Relaxed point defects in Ga2S2Sb (P-3)

Each is one defect in a periodic cell, named by the atoms that it adds and removes. Nearby atoms may have rearranged, and its site needn't be the most stable one. Unless it was free, the lattice is the bulk crystal's, which may come from another functional.

S in place of one Ga atom (Ga71S73Sb36, charge -1), loosely relaxed in r2SCAN+rVV10:
180
Lattice="10.7768 6.222 0 0 12.444 0 0 0 33.001" pbc="T T T"
Ga 1.781 3.096 1.208
Ga 3.577 6.206 1.209
Ga 7.168 6.204 1.211
Ga 1.782 9.317 1.208
Ga 5.372 9.318 1.21
Ga 8.966 9.318 1.211
Ga 3.579 12.427 1.208
Ga 7.169 12.432 1.211
Ga 10.762 12.428 1.208
Ga 5.373 15.54 1.207
Ga 8.966 15.54 1.208
Ga 10.765 18.648 1.212
S 1.782 5.169 2.28
S 5.372 5.168 2.282
S 3.578 8.279 2.281
S 7.17 8.28 2.277
S 10.764 8.28 2.279
S 1.785 11.389 2.282
S 5.375 11.392 2.281
S 8.967 11.392 2.28
S 3.578 14.502 2.277
S 7.17 14.505 2.282
S 10.763 14.502 2.278
S 8.967 17.613 2.28
S 1.806 3.108 5.47
S 0.007 6.222 5.475
S 3.598 6.219 5.492
S 7.192 6.222 5.473
S 1.802 9.329 5.473
S 5.398 9.329 5.473
S 8.986 9.329 5.472
S 0.007 12.442 5.494
S 3.599 12.445 5.471
S 7.19 12.442 5.492
S 5.393 15.552 5.475
S 8.991 15.552 5.47
Ga 0.01 2.08 6.543
Ga 1.797 5.177 6.545
Ga 5.404 5.179 6.544
Ga 0.009 8.294 6.547
Ga 3.602 8.301 6.544
Ga 7.194 8.293 6.547
Ga 1.813 11.4 6.543
Ga 5.389 11.4 6.544
Ga 8.995 11.399 6.544
Ga 3.6 14.515 6.547
Ga 7.195 14.524 6.543
Ga 8.982 17.621 6.544
Ga 0.008 2.086 8.979
Ga 1.792 5.177 8.981
Ga 5.406 5.178 8.981
Ga 0.008 8.296 8.988
Ga 3.6 8.307 8.98
Ga 7.193 8.295 8.988
Ga 1.814 11.399 8.98
Ga 5.383 11.4 8.981
Ga 8.998 11.398 8.981
Ga 3.599 14.517 8.989
Ga 7.194 14.529 8.98
Ga 8.975 17.621 8.98
S 3.597 6.221 10.019
S 0.005 12.443 10.016
S 7.19 12.443 10.017
S 1.803 3.11 10.065
S 0.005 6.223 10.063
S 7.19 6.223 10.064
S 1.803 9.332 10.063
S 5.397 9.332 10.063
S 8.987 9.331 10.064
S 3.597 12.445 10.066
S 5.395 15.553 10.063
S 8.989 15.554 10.064
Sb 3.607 2.086 13.735
Sb 0.014 4.144 13.727
Sb 0.022 8.29 13.73
Sb 7.192 8.292 13.74
Sb 3.6 10.352 13.744
Sb 7.197 16.59 13.728
Sb 3.606 6.215 13.768
Sb 0.016 12.446 13.757
Sb 7.192 12.447 13.753
Sb 6.012 6.215 15.342
Sb 9.585 8.306 15.348
Sb 5.992 10.367 15.335
Sb 2.425 12.444 15.334
Sb 9.595 12.44 15.345
Sb 6.003 14.528 15.345
Sb 9.588 16.584 15.337
Sb 2.404 4.149 15.353
Sb 2.414 8.296 15.355
Sb 1.245 10.449 17.718
Sb 1.243 2.174 17.79
Sb 4.818 4.217 17.76
Sb 1.203 6.318 17.824
Sb 8.406 6.304 17.766
Sb 4.839 8.379 17.77
Sb 8.421 10.45 17.758
Sb 4.813 12.534 17.753
Sb 8.425 14.614 17.773
Sb 0.046 0.068 19.333
Sb 3.635 6.303 19.345
Sb 3.623 10.458 19.348
Sb 7.218 12.531 19.333
Sb 3.645 2.152 19.389
Sb 0.009 4.217 19.414
Sb 7.203 4.235 19.372
Sb 0.039 8.443 19.391
Sb 7.24 8.393 19.367
S 0.019 6.544 22.43
S 1.874 3.042 22.705
S 3.637 6.214 22.941
S 5.423 9.314 22.895
S 1.851 9.408 22.878
S 3.652 12.429 22.879
S 5.453 15.567 22.879
S 8.965 15.637 22.859
S 10.775 6.25 22.986
S 7.246 6.313 22.963
S 7.224 12.384 22.99
S 9.182 9.426 23.315
Ga 3.504 4.054 23.847
Ga 1.686 7.227 23.767
Ga 9.148 13.464 23.813
Ga 1.86 1.141 23.882
Ga 0.012 10.358 23.944
Ga 5.417 13.497 23.947
Ga 7.207 4.181 23.963
Ga 5.396 7.271 24.01
Ga 3.634 10.387 23.958
Ga 7.145 10.339 24.081
Ga 9.038 7.209 24.158
S 10.216 10.639 24.652
Ga 1.74 7.181 26.238
Ga 3.543 4.09 26.295
Ga 1.8 13.437 26.333
Ga 9.015 13.446 26.271
Ga 5.371 7.235 26.442
Ga 3.582 10.326 26.393
Ga 5.37 13.452 26.379
Ga 7.157 16.547 26.401
Ga 10.751 16.537 26.378
Ga 7.132 10.308 26.507
Ga 8.952 7.167 26.576
Ga 10.612 10.218 26.831
S 5.335 3.081 27.444
S 3.525 6.167 27.375
S 1.773 9.24 27.395
S 7.21 12.446 27.42
S 8.961 15.5 27.448
S 1.79 3.032 27.502
S 0.046 12.372 27.499
S 3.582 12.403 27.459
S 10.761 12.426 27.486
S 7.122 6.136 27.552
S 5.316 9.288 27.56
S 8.809 9.196 27.744
S 3.576 4.133 30.707
S 1.781 7.242 30.707
S 5.371 7.241 30.714
S 8.968 7.233 30.731
S 3.572 10.354 30.709
S 7.163 10.36 30.725
S 10.761 10.353 30.717
S 1.782 13.464 30.714
S 5.373 13.465 30.707
S 8.965 13.465 30.709
S 7.168 16.571 30.711
S 10.762 16.572 30.708
Ga 1.786 3.093 31.777
Ga 3.574 6.205 31.777
Ga 7.163 6.198 31.781
Ga 1.78 9.314 31.776
Ga 5.365 9.316 31.779
Ga 8.962 9.316 31.781
Ga 3.579 12.427 31.776
Ga 7.169 12.436 31.781
Ga 10.762 12.433 31.776
Ga 5.372 15.538 31.775
Ga 8.966 15.537 31.776
Ga 10.77 18.64 31.783

S in place of one Ga atom (Ga71S73Sb36, charge -5), relaxed in r2SCAN+rVV10:
180
Lattice="10.7768 6.222 0 0 12.444 0 0 0 33.001" pbc="T T T"
Ga 1.81 3.102 1.208
Ga 0.012 6.217 1.208
Ga 3.607 6.215 1.212
Ga 7.193 6.211 1.21
Ga 1.809 9.328 1.21
Ga 5.396 9.322 1.209
Ga 8.991 9.324 1.208
Ga 0.014 12.432 1.212
Ga 3.607 12.433 1.209
Ga 7.195 12.439 1.213
Ga 5.403 15.547 1.209
Ga 8.993 15.551 1.209
S 0.017 2.063 2.283
S 1.813 5.174 2.283
S 5.404 5.172 2.291
S 0.016 8.289 2.286
S 3.605 8.285 2.291
S 7.199 8.284 2.285
S 1.816 11.398 2.291
S 5.405 11.394 2.288
S 8.997 11.397 2.284
S 3.611 14.506 2.284
S 7.203 14.511 2.29
S 8.996 17.621 2.289
S 1.806 3.105 5.466
S 0.006 6.219 5.475
S 3.597 6.216 5.489
S 7.19 6.219 5.472
S 1.802 9.326 5.472
S 5.398 9.327 5.469
S 8.987 9.327 5.473
S 0.005 12.438 5.491
S 3.597 12.44 5.472
S 7.19 12.437 5.49
S 5.394 15.548 5.477
S 8.991 15.549 5.468
Ga 0.022 2.071 6.548
Ga 1.807 5.168 6.549
Ga 5.411 5.171 6.549
Ga 3.613 8.291 6.549
Ga 1.819 11.391 6.548
Ga 5.398 11.391 6.548
Ga 9.003 11.392 6.549
Ga 7.207 14.513 6.548
Ga 8.991 17.612 6.548
Ga 0.018 8.285 6.553
Ga 7.202 8.285 6.552
Ga 3.609 14.506 6.553
Ga 0.006 2.084 8.975
Ga 1.792 5.174 8.976
Ga 5.402 5.175 8.976
Ga 0.004 8.291 8.985
Ga 3.597 8.303 8.976
Ga 7.189 8.292 8.984
Ga 1.811 11.395 8.976
Ga 5.383 11.396 8.975
Ga 8.995 11.397 8.977
Ga 3.595 14.513 8.985
Ga 7.19 14.525 8.976
Ga 8.975 17.617 8.975
S 3.588 6.223 10.025
S 10.773 6.224 10.02
S 7.179 12.445 10.023
S 1.792 3.111 10.07
S 5.384 3.111 10.064
S 7.18 6.223 10.064
S 1.791 9.333 10.068
S 5.384 9.334 10.068
S 8.976 9.334 10.066
S 3.587 12.444 10.065
S 10.772 12.445 10.066
S 8.977 15.555 10.068
Sb 7.171 16.551 13.748
Sb 3.545 6.188 13.81
Sb 7.154 8.248 13.76
Sb 3.573 10.342 13.817
Sb 10.743 10.321 13.773
Sb 7.185 12.416 13.809
Sb 3.591 14.509 13.781
Sb 10.73 14.45 13.816
Sb 10.748 18.617 13.798
Sb 2.357 4.11 15.401
Sb 5.974 6.168 15.375
Sb 2.367 8.275 15.426
Sb 9.544 8.259 15.378
Sb 5.995 10.332 15.401
Sb 2.367 12.447 15.389
Sb 9.568 12.384 15.431
Sb 5.978 14.507 15.391
Sb 9.536 16.565 15.399
Sb 4.807 8.329 17.746
Sb 1.176 10.415 17.743
Sb 4.776 12.489 17.727
Sb 4.777 4.162 17.832
Sb 8.408 14.559 17.85
Sb 1.174 2.173 17.919
Sb 1.151 6.265 17.928
Sb 8.344 6.287 17.88
Sb 8.408 10.366 17.983
Sb 3.585 10.409 19.325
Sb 0.012 0.019 19.406
Sb 7.172 4.181 19.427
Sb 3.621 6.298 19.391
Sb 7.123 12.508 19.408
Sb 0.022 8.411 19.491
Sb 3.613 14.52 19.463
Sb 0.015 4.216 19.643
Sb 7.111 8.316 19.559
S 8.737 9.161 22.368
S 1.967 3.04 22.523
S 0.031 6.476 22.452
S 7.172 6.186 22.9
S 5.377 9.339 22.887
S 1.827 9.386 22.897
S 3.636 12.421 22.882
S 5.441 15.539 22.889
S 8.982 15.596 22.88
S 0.019 0.052 22.969
S 3.582 6.211 22.963
S 7.261 12.412 22.989
Ga 1.838 1.233 23.836
Ga 3.469 4.044 23.837
Ga 1.645 7.196 23.829
Ga 8.988 7.478 23.841
Ga 9.195 13.397 23.848
Ga 5.403 7.278 23.922
Ga 7.45 10.25 23.871
Ga 0.004 10.388 23.925
Ga 3.627 10.373 23.947
Ga 5.417 13.465 23.93
Ga 7.201 16.589 23.951
S 10.448 10.381 24.745
Ga 1.808 1.142 26.298
Ga 3.516 4.098 26.304
Ga 1.701 7.216 26.305
Ga 5.383 7.268 26.348
Ga 8.96 7.388 26.312
Ga 7.285 10.279 26.325
Ga 9.098 13.439 26.308
Ga 10.767 16.603 26.347
Ga 3.595 10.378 26.367
Ga 5.398 13.472 26.353
Ga 7.186 16.59 26.369
Ga 10.706 10.378 26.847
S 3.555 6.205 27.344
S 10.775 6.277 27.33
S 7.24 12.415 27.326
S 5.372 3.111 27.413
S 7.187 6.229 27.411
S 1.788 9.324 27.403
S 5.387 9.338 27.429
S 3.581 12.462 27.417
S 8.985 15.548 27.423
S 1.855 3.083 27.621
S 0.011 6.338 27.686
S 8.854 9.252 27.743
S 1.782 1.037 30.712
S 3.584 4.157 30.713
S 7.173 4.153 30.705
S 1.792 7.266 30.716
S 5.378 7.264 30.704
S 8.971 7.255 30.719
S 3.58 10.375 30.706
S 7.169 10.38 30.718
S 10.766 10.375 30.721
S 5.377 13.485 30.706
S 8.963 13.486 30.714
S 10.766 16.596 30.704
Ga 1.794 3.111 31.778
Ga 5.382 3.114 31.777
Ga 3.59 6.228 31.783
Ga 7.173 6.222 31.779
Ga 10.769 6.218 31.784
Ga 1.788 9.339 31.779
Ga 5.377 9.336 31.778
Ga 8.966 9.333 31.779
Ga 3.584 12.446 31.777
Ga 7.172 12.451 31.786
Ga 10.769 12.454 31.778
Ga 8.971 15.56 31.777

S in place of one Sb atom (Ga72S73Sb35, charge -1), loosely relaxed in r2SCAN+rVV10:
180
Lattice="10.7768 6.222 0 0 12.444 0 0 0 33.001" pbc="T T T"
Ga 1.798 3.108 1.22
Ga 0.002 6.219 1.22
Ga 3.594 6.219 1.22
Ga 7.187 6.218 1.22
Ga 1.799 9.33 1.22
Ga 5.391 9.33 1.22
Ga 8.983 9.329 1.22
Ga 0.002 12.441 1.22
Ga 3.595 12.44 1.22
Ga 7.187 12.441 1.22
Ga 5.391 15.552 1.22
Ga 8.983 15.552 1.22
S 0.004 2.07 2.289
S 1.799 5.181 2.289
S 5.392 5.182 2.289
S 0.003 8.293 2.288
S 3.596 8.292 2.289
S 7.188 8.292 2.288
S 1.799 11.403 2.289
S 5.392 11.403 2.289
S 8.984 11.403 2.289
S 3.595 14.514 2.288
S 7.188 14.514 2.289
S 8.984 17.625 2.29
S 0.004 0.002 5.499
S 1.8 3.109 5.481
S 5.39 3.112 5.48
S 0.002 6.228 5.482
S 3.597 6.223 5.499
S 7.194 6.224 5.493
S 1.797 9.334 5.482
S 5.395 9.333 5.479
S 8.982 9.33 5.484
S 3.595 12.447 5.481
S 7.189 12.448 5.501
S 8.988 15.564 5.488
Ga 0.005 2.08 6.56
Ga 1.794 5.182 6.553
Ga 5.399 5.181 6.558
Ga 8.986 5.187 6.576
Ga 0.004 8.299 6.561
Ga 3.597 8.305 6.555
Ga 7.187 8.298 6.564
Ga 1.806 11.406 6.558
Ga 5.386 11.404 6.555
Ga 8.991 11.402 6.555
Ga 3.597 14.519 6.557
Ga 7.19 14.531 6.556
Ga 0.009 2.079 9.001
Ga 1.79 5.181 8.989
Ga 5.407 5.182 8.994
Ga 8.99 5.197 9.023
Ga 0.008 8.3 9.002
Ga 3.597 8.314 8.992
Ga 7.187 8.297 9.008
Ga 1.808 11.41 8.997
Ga 5.38 11.403 8.99
Ga 8.997 11.398 8.99
Ga 3.601 14.517 8.997
Ga 7.192 14.539 8.992
S 3.595 6.226 10.025
S 7.19 12.449 10.019
S 1.807 3.114 10.068
S 5.391 3.112 10.073
S 0.002 6.223 10.068
S 7.184 6.228 10.085
S 1.802 9.338 10.072
S 5.391 9.339 10.076
S 8.985 9.333 10.077
S 3.6 12.448 10.072
S 0.021 12.453 10.068
S 8.988 15.558 10.08
S 9.748 6.104 13.387
Sb 0.067 4.033 13.601
Sb 0.041 8.239 13.627
Sb 7.068 16.504 13.642
Sb 7.156 12.373 13.74
Sb 3.599 6.217 13.759
Sb 7.142 8.312 13.769
Sb 3.487 10.474 13.839
Sb 3.52 14.371 13.79
Sb 9.548 16.65 15.033
Sb 9.75 7.988 15.06
Sb 9.625 12.339 15.201
Sb 2.395 4.102 15.293
Sb 6.011 6.17 15.316
Sb 2.358 8.297 15.333
Sb 5.95 14.454 15.302
Sb 5.959 10.342 15.372
Sb 2.15 12.466 15.417
Sb 8.461 10.337 17.596
Sb 4.697 12.454 17.567
Sb 8.459 14.557 17.612
Sb 4.843 4.153 17.726
Sb 1.218 6.256 17.723
Sb 8.448 6.263 17.675
Sb 4.833 8.323 17.711
Sb 1.255 10.402 17.744
Sb 1.274 2.145 17.825
Sb 7.246 12.466 19.119
Sb 0.037 0.028 19.316
Sb 3.634 6.24 19.282
Sb 0.015 8.307 19.326
Sb 7.249 8.332 19.27
Sb 3.651 10.405 19.318
Sb 7.275 16.614 19.252
Sb 10.762 10.455 19.354
Sb 3.72 14.503 19.361
S 1.795 3.115 22.929
S 5.39 3.12 22.937
S 0.001 6.228 22.938
S 7.185 6.228 22.93
S 1.796 9.341 22.931
S 5.387 9.337 22.935
S 8.98 9.34 22.937
S 3.591 12.449 22.94
S 8.979 15.56 22.935
S 0.001 0.007 22.996
S 3.59 6.228 22.989
S 7.183 12.449 22.961
Ga 1.808 1.053 24.02
Ga 3.588 4.139 24.015
Ga 0 4.154 24.008
Ga 7.185 4.157 24.007
Ga 1.781 7.276 24.017
Ga 5.399 7.27 24.016
Ga 8.964 7.274 24.018
Ga 3.588 10.375 24.009
Ga 7.182 10.369 24.013
Ga 5.382 13.491 24.011
Ga 8.985 13.49 24.013
Ga 10.775 16.582 24.016
Ga 0.003 4.15 26.45
Ga 7.186 4.154 26.448
Ga 5.385 13.488 26.45
Ga 1.803 1.051 26.455
Ga 3.587 4.144 26.451
Ga 1.79 7.271 26.452
Ga 5.394 7.269 26.452
Ga 8.97 7.269 26.453
Ga 3.592 10.372 26.45
Ga 7.181 10.371 26.452
Ga 8.981 13.49 26.451
Ga 10.774 16.587 26.451
S 0 0.004 27.506
S 1.796 3.118 27.538
S 5.39 3.117 27.521
S -0.001 6.225 27.522
S 3.593 6.226 27.508
S 7.183 6.224 27.529
S 1.797 9.34 27.53
S 5.388 9.338 27.529
S 8.981 9.341 27.524
S 3.594 12.446 27.524
S 7.184 12.448 27.514
S 8.978 15.559 27.53
S 1.793 1.037 30.721
S 3.589 4.148 30.721
S 7.181 4.148 30.72
S 1.793 7.259 30.72
S 5.385 7.259 30.721
S 8.977 7.259 30.72
S 3.589 10.37 30.72
S 7.182 10.37 30.721
S 10.773 10.37 30.72
S 5.385 13.48 30.72
S 8.978 13.481 30.721
S 10.774 16.591 30.721
Ga 1.793 3.111 31.789
Ga 5.387 3.11 31.789
Ga 3.59 6.221 31.789
Ga 7.183 6.221 31.789
Ga 10.775 6.221 31.788
Ga 1.794 9.332 31.789
Ga 5.386 9.333 31.789
Ga 8.979 9.332 31.789
Ga 3.591 12.443 31.789
Ga 7.183 12.443 31.789
Ga 10.775 12.443 31.788
Ga 8.978 15.554 31.789

S in place of one Sb atom (Ga72S73Sb35, charge -3), loosely relaxed in r2SCAN+rVV10:
180
Lattice="10.7768 6.222 0 0 12.444 0 0 0 33.001" pbc="T T T"
Ga 1.812 3.098 1.214
Ga 0.015 6.21 1.214
Ga 3.608 6.21 1.214
Ga 7.201 6.209 1.214
Ga 1.812 9.321 1.214
Ga 5.403 9.321 1.215
Ga 8.996 9.32 1.214
Ga 0.015 12.432 1.214
Ga 3.608 12.431 1.214
Ga 7.2 12.432 1.214
Ga 5.404 15.543 1.215
Ga 8.997 15.543 1.215
S 0.02 2.06 2.288
S 1.816 5.17 2.288
S 5.408 5.171 2.289
S 0.02 8.282 2.288
S 3.612 8.282 2.289
S 7.204 8.281 2.288
S 1.815 11.393 2.289
S 5.408 11.392 2.289
S 9 11.393 2.288
S 3.612 14.503 2.288
S 7.205 14.504 2.289
S 9 17.614 2.289
S 1.816 3.099 5.464
S 0.02 6.22 5.464
S 3.611 6.215 5.48
S 7.206 6.215 5.47
S 1.812 9.328 5.477
S 5.41 9.323 5.462
S 8.997 9.32 5.465
S 0.017 12.436 5.486
S 3.605 12.435 5.475
S 7.2 12.436 5.479
S 5.402 15.543 5.467
S 9.005 15.551 5.467
Ga 0.024 2.069 6.544
Ga 1.816 5.168 6.535
Ga 5.418 5.17 6.536
Ga 3.62 8.292 6.542
Ga 7.208 8.284 6.545
Ga 5.406 11.389 6.541
Ga 9.011 11.392 6.529
Ga 3.614 14.505 6.548
Ga 7.212 14.514 6.534
Ga 0.023 8.285 6.55
Ga 1.818 11.395 6.555
Ga 9.002 17.616 6.551
Ga 0.018 2.072 8.977
Ga 1.807 5.167 8.968
Ga 5.418 5.172 8.969
Ga 0.024 8.286 8.988
Ga 3.614 8.303 8.975
Ga 7.206 8.288 8.982
Ga 1.808 11.398 8.994
Ga 5.395 11.389 8.974
Ga 9.009 11.391 8.962
Ga 3.611 14.506 8.984
Ga 7.212 14.525 8.966
Ga 9 17.623 8.987
S 3.606 6.215 10.01
S 7.201 12.44 10.004
S 5.407 15.547 10.047
S 0.009 0.008 10.051
S 1.812 3.105 10.057
S 0.014 6.209 10.052
S 7.196 6.218 10.057
S 1.814 9.324 10.064
S 5.408 9.326 10.063
S 8.994 9.331 10.054
S 3.606 12.435 10.063
S 9 15.548 10.064
S 0.478 11.435 13.362
Sb 3.513 2.084 13.598
Sb 7.126 4.145 13.591
Sb -0.001 8.157 13.648
Sb 3.647 10.331 13.748
Sb 7.157 12.394 13.747
Sb 3.594 6.239 13.752
Sb 7.354 8.264 13.832
Sb 10.7 10.225 13.778
Sb 2.08 12.441 15.032
Sb 9.653 16.619 15.002
Sb 5.914 14.524 15.208
Sb 2.374 4.124 15.278
Sb 6.031 6.185 15.305
Sb 2.357 8.298 15.323
Sb 9.569 12.378 15.3
Sb 9.738 8.081 15.407
Sb 5.985 10.34 15.364
Sb 8.424 10.31 17.538
Sb 1.176 10.474 17.648
Sb 4.702 12.531 17.577
Sb 8.372 14.631 17.58
Sb 4.787 4.213 17.717
Sb 1.161 6.291 17.718
Sb 4.78 8.363 17.698
Sb 1.206 2.185 17.797
Sb 8.364 6.307 17.753
Sb 7.168 12.525 19.09
Sb 3.57 10.468 19.239
Sb 10.742 14.634 19.237
Sb -0.001 0.068 19.316
Sb 7.168 4.166 19.32
Sb 3.571 6.298 19.287
Sb 7.171 8.401 19.318
Sb 10.687 10.479 19.34
Sb 3.652 2.137 19.353
S 1.784 3.13 22.96
S 5.373 3.136 22.968
S 3.584 6.24 23.019
S 7.177 6.247 22.963
S 10.768 6.24 23.024
S 8.968 9.348 22.968
S 1.781 9.351 22.965
S 5.372 9.352 22.96
S 3.578 12.464 22.964
S 7.175 12.464 22.976
S 10.77 12.47 22.962
S 8.97 15.579 22.964
Ga 7.166 4.175 24.039
Ga 3.572 10.394 24.04
Ga 7.164 10.391 24.041
Ga 10.759 10.396 24.035
Ga 5.368 13.506 24.038
Ga 8.967 13.509 24.041
Ga 1.792 1.069 24.06
Ga 3.571 4.157 24.062
Ga 1.772 7.288 24.058
Ga 5.386 7.289 24.057
Ga 8.956 7.286 24.061
Ga 10.759 16.6 24.064
Ga 1.783 1.071 26.492
Ga 3.565 4.165 26.493
Ga 7.164 4.175 26.478
Ga 1.771 7.287 26.492
Ga 5.377 7.29 26.491
Ga 8.954 7.286 26.493
Ga 3.571 10.395 26.48
Ga 7.159 10.393 26.477
Ga 10.757 10.396 26.475
Ga 5.365 13.507 26.475
Ga 8.962 13.508 26.478
Ga 10.754 16.608 26.496
S 3.58 6.244 27.544
S 10.765 6.244 27.545
S 8.966 9.36 27.55
S 7.17 12.466 27.539
S 1.774 3.136 27.568
S 5.377 3.131 27.551
S 7.17 6.239 27.563
S 1.786 9.356 27.563
S 5.373 9.359 27.56
S 3.582 12.463 27.553
S 10.759 12.464 27.554
S 8.96 15.573 27.559
S 1.775 1.046 30.714
S 3.571 4.157 30.714
S 7.162 4.157 30.714
S 1.774 7.268 30.714
S 5.366 7.269 30.714
S 8.959 7.268 30.714
S 3.57 10.379 30.714
S 7.162 10.379 30.714
S 10.754 10.379 30.714
S 5.367 13.49 30.714
S 8.959 13.49 30.714
S 10.754 16.6 30.713
Ga 1.778 3.118 31.787
Ga 5.371 3.118 31.787
Ga 3.575 6.229 31.787
Ga 7.166 6.229 31.787
Ga 10.76 6.228 31.787
Ga 1.778 9.34 31.787
Ga 5.37 9.34 31.787
Ga 8.962 9.34 31.787
Ga 3.574 12.451 31.787
Ga 7.167 12.451 31.787
Ga 10.759 12.451 31.787
Ga 8.962 15.562 31.787
